Relaxed structures from a DFT study of these cases:
- Ag in place of one Al atom in the top plane of the Al-terminated Al3Ta(110) surface
- Ag in place of one Al atom 1.1 Å below the Al-terminated Al3Ta(110) surface
- Ag in place of one Al atom 4.0 Å below the Al-terminated Al3Ta(110) surface
- Ag in place of one Al atom 5.3 Å below the Al-terminated Al3Ta(110) surface

They can include metastable forms, forms that only their symmetry keeps from distorting, and reference structures, such as a clean host or a free molecule. Many lattices were held, and may come from another functional. Learned potentials proposed many of the starting structures, and made any amorphous part.

A slab (42 Al and 12 Ta atoms), relaxed in rev-vdW-DF2 with the first 18 atoms held:
54
Lattice="8.5481 0 0 -4.2741 8.1571 0 0 0 24.4" pbc="T T F"
Al 2.137 1.359 5.5
Al 6.411 1.359 5.5
Al -2.137 4.079 5.5
Al 2.137 4.079 5.5
Al -2.137 6.798 5.5
Al 2.137 6.798 5.5
Ta 0 0 6.859
Al 4.274 0 6.859
Al 0 2.719 6.859
Ta 4.274 2.719 6.859
Ta 0 5.438 6.859
Al 4.274 5.438 6.859
Al 2.137 1.359 8.219
Al 6.411 1.359 8.219
Al -2.137 4.079 8.219
Al 2.137 4.079 8.219
Al -2.137 6.798 8.219
Al 2.137 6.798 8.219
Al 0.001 0 9.589
Ta 4.274 0 9.607
Ta 0 2.719 9.607
Al 4.275 2.719 9.589
Al 0.001 5.438 9.589
Ta 4.274 5.438 9.607
Al 2.137 1.359 10.944
Al 6.411 1.359 10.944
Al -2.137 4.078 10.944
Al 2.137 4.078 10.944
Al -2.137 6.797 10.944
Al 2.137 6.797 10.944
Ta -0.001 0 12.309
Al 4.275 0 12.316
Al 0 2.719 12.316
Ta 4.274 2.719 12.309
Ta -0.001 5.438 12.309
Al 4.275 5.438 12.316
Al 2.136 1.359 13.643
Al 6.41 1.359 13.643
Al 2.136 4.078 13.643
Al 6.41 4.078 13.643
Al -2.138 6.797 13.643
Al 2.136 6.797 13.643
Ta 4.273 0 15.024
Ta -0.001 2.719 15.024
Ta 4.273 5.438 15.024
Al 0 0 15.231
Al 4.274 2.719 15.231
Al 0 5.438 15.231
Al 2.137 1.359 16.281
Al 6.411 1.359 16.281
Al -2.138 4.078 16.281
Al 2.136 4.078 16.282
Al -2.138 6.797 16.282
Al 2.137 6.797 16.281

A slab (1 Ag, 41 Al and 12 Ta atoms), relaxed in rev-vdW-DF2 with the first 18 atoms held:
54
Lattice="8.5481 0 0 -4.2741 8.1571 0 0 0 24.4" pbc="T T F"
Al 2.137 1.359 5.5
Al 6.411 1.359 5.5
Al -2.137 4.079 5.5
Al 2.137 4.079 5.5
Al -2.137 6.798 5.5
Al 2.137 6.798 5.5
Ta 0 0 6.859
Al 4.274 0 6.859
Al 0 2.719 6.859
Ta 4.274 2.719 6.859
Ta 0 5.438 6.859
Al 4.274 5.438 6.859
Al 2.137 1.359 8.219
Al 6.411 1.359 8.219
Al -2.137 4.079 8.219
Al 2.137 4.079 8.219
Al -2.137 6.798 8.219
Al 2.137 6.798 8.219
Al 0.002 0 9.584
Ta 4.274 0 9.609
Ta 0 2.72 9.603
Al 4.281 2.72 9.591
Al -0.004 5.438 9.591
Ta 4.274 5.438 9.603
Al 2.137 1.361 10.943
Al 6.413 1.361 10.948
Al 2.137 4.079 10.94
Al -2.139 6.797 10.948
Al 2.137 6.797 10.943
Al -2.137 4.079 10.967
Ta -0.001 0.001 12.289
Al 4.276 0.001 12.324
Al 0.006 2.719 12.314
Ta 4.28 2.724 12.308
Ta -0.007 5.435 12.308
Al 4.271 5.44 12.314
Al 2.146 1.359 13.638
Al 2.136 4.08 13.633
Al 2.129 6.8 13.638
Al 6.421 1.359 13.651
Al -2.138 4.08 13.715
Al -2.147 6.801 13.651
Ta 4.273 0.001 15.028
Ta 0.051 2.681 15.005
Ta 4.221 5.479 15.005
Al -0.001 0.001 15.198
Al 4.308 2.735 15.235
Al -0.036 5.425 15.235
Al 2.144 1.337 16.269
Al 6.462 1.4 16.302
Al 2.136 4.08 16.278
Al -2.189 6.761 16.302
Al 2.129 6.822 16.268
Ag -2.139 4.08 16.425

A slab (1 Ag, 41 Al and 12 Ta atoms), relaxed in rev-vdW-DF2 with the first 18 atoms held:
54
Lattice="8.5481 0 0 -4.2741 8.1571 0 0 0 24.4" pbc="T T F"
Al 2.137 1.359 5.5
Al 6.411 1.359 5.5
Al -2.137 4.079 5.5
Al 2.137 4.079 5.5
Al -2.137 6.798 5.5
Al 2.137 6.798 5.5
Ta 0 0 6.859
Al 4.274 0 6.859
Al 0 2.719 6.859
Ta 4.274 2.719 6.859
Ta 0 5.438 6.859
Al 4.274 5.438 6.859
Al 2.137 1.359 8.219
Al 6.411 1.359 8.219
Al -2.137 4.079 8.219
Al 2.137 4.079 8.219
Al -2.137 6.798 8.219
Al 2.137 6.798 8.219
Al 0 0 9.582
Ta 4.274 0 9.606
Ta 0 2.719 9.608
Al 4.274 2.719 9.588
Al 0 5.437 9.588
Ta 4.274 5.437 9.608
Al 2.138 1.36 10.944
Al 6.409 1.36 10.944
Al -2.137 4.078 10.947
Al 2.137 4.078 10.947
Al -2.136 6.796 10.943
Al 2.135 6.796 10.944
Al -0.001 2.709 12.329
Ta 4.273 2.722 12.306
Ta -0.001 5.433 12.306
Al 4.273 5.446 12.328
Al -0.003 8.156 12.327
Ta 4.273 8.156 12.269
Al 2.107 1.354 13.643
Al 6.439 1.354 13.643
Al 2.136 4.077 13.65
Al 6.41 4.077 13.65
Al -2.168 6.799 13.643
Al 2.165 6.8 13.643
Ta -0.001 2.801 15.037
Ta 4.273 5.352 15.036
Ta -0.001 8.155 15.041
Al 4.273 2.69 15.215
Al -0.001 5.463 15.215
Ag 4.274 8.156 15.47
Al 2.111 1.364 16.279
Al 6.436 1.364 16.279
Al 2.136 4.076 16.285
Al 6.41 4.076 16.286
Al -2.165 6.788 16.278
Al 2.163 6.788 16.278

A slab (1 Ag, 41 Al and 12 Ta atoms), relaxed in rev-vdW-DF2 with the first 18 atoms held:
54
Lattice="8.5481 0 0 -4.2741 8.1571 0 0 0 24.4" pbc="T T F"
Al 2.137 1.359 5.5
Al 6.411 1.359 5.5
Al -2.137 4.079 5.5
Al 2.137 4.079 5.5
Al -2.137 6.798 5.5
Al 2.137 6.798 5.5
Ta 0 0 6.859
Al 4.274 0 6.859
Al 0 2.719 6.859
Ta 4.274 2.719 6.859
Ta 0 5.438 6.859
Al 4.274 5.438 6.859
Al 2.137 1.359 8.219
Al 6.411 1.359 8.219
Al -2.137 4.079 8.219
Al 2.137 4.079 8.219
Al -2.137 6.798 8.219
Al 2.137 6.798 8.219
Ta 4.274 5.438 9.546
Ta 4.274 0.002 9.605
Ta 0 2.717 9.605
Al 4.275 2.727 9.602
Al 0.001 5.438 9.603
Al 4.275 8.15 9.601
Al 2.138 1.359 10.949
Al 6.412 1.36 10.949
Al 2.169 4.083 10.953
Al 6.381 4.082 10.953
Al -2.167 6.794 10.953
Al 2.168 6.794 10.953
Ta 0 0.081 12.314
Ta 4.274 2.636 12.315
Al 0.004 2.753 12.327
Ta 0.001 5.438 12.322
Al 0.003 8.123 12.327
Ag 4.279 5.437 12.386
Al 2.138 1.359 13.651
Al 6.412 1.359 13.65
Al 2.171 4.078 13.658
Al 6.38 4.077 13.657
Al -2.168 6.798 13.657
Al 2.171 6.798 13.657
Ta 4.275 0.005 15.056
Ta 0.001 2.712 15.056
Al 4.275 2.722 15.212
Al 0 5.437 15.196
Ta 4.275 5.437 15.184
Al 4.275 8.152 15.211
Al 2.139 1.359 16.296
Al 6.413 1.358 16.296
Al -2.128 4.069 16.312
Al 2.129 4.069 16.313
Al -2.128 6.804 16.312
Al 2.13 6.805 16.312

A slab (1 Ag, 41 Al and 12 Ta atoms), relaxed in rev-vdW-DF2 with the first 18 atoms held:
54
Lattice="8.5481 0 0 -4.2741 8.1571 0 0 0 24.4" pbc="T T F"
Al 2.137 1.359 5.5
Al 6.411 1.359 5.5
Al -2.137 4.079 5.5
Al 2.137 4.079 5.5
Al -2.137 6.798 5.5
Al 2.137 6.798 5.5
Ta 0 0 6.859
Al 4.274 0 6.859
Al 0 2.719 6.859
Ta 4.274 2.719 6.859
Ta 0 5.438 6.859
Al 4.274 5.438 6.859
Al 2.137 1.359 8.219
Al 6.411 1.359 8.219
Al -2.137 4.079 8.219
Al 2.137 4.079 8.219
Al -2.137 6.798 8.219
Al 2.137 6.798 8.219
Al 0 0 9.591
Ta 4.274 0 9.604
Ta -0.045 2.684 9.572
Al 4.223 2.741 9.611
Al 0.052 5.416 9.611
Ta 4.319 5.473 9.572
Al 2.137 1.378 10.94
Al 6.409 1.354 10.94
Al -2.137 4.078 10.939
Ag 2.137 4.078 10.931
Al -2.134 6.803 10.94
Al 2.137 6.779 10.94
Ta 0 0 12.309
Al 4.276 0 12.317
Al 0.049 2.741 12.293
Ta 4.319 2.685 12.346
Al 4.226 5.416 12.293
Ta -0.045 5.472 12.346
Al 2.142 1.363 13.636
Al 6.431 1.357 13.636
Al -2.137 4.078 13.634
Al 2.137 4.078 13.613
Al -2.157 6.8 13.636
Al 2.132 6.794 13.636
Ta 4.274 0 15.039
Ta 0.006 2.719 15.03
Ta 4.268 5.437 15.03
Al 0 0 15.204
Al 4.282 2.717 15.217
Al -0.007 5.439 15.217
Al 2.136 1.356 16.278
Al 6.416 1.362 16.28
Al -2.137 4.078 16.282
Al 2.137 4.078 16.261
Al -2.142 6.795 16.28
Al 2.139 6.8 16.278
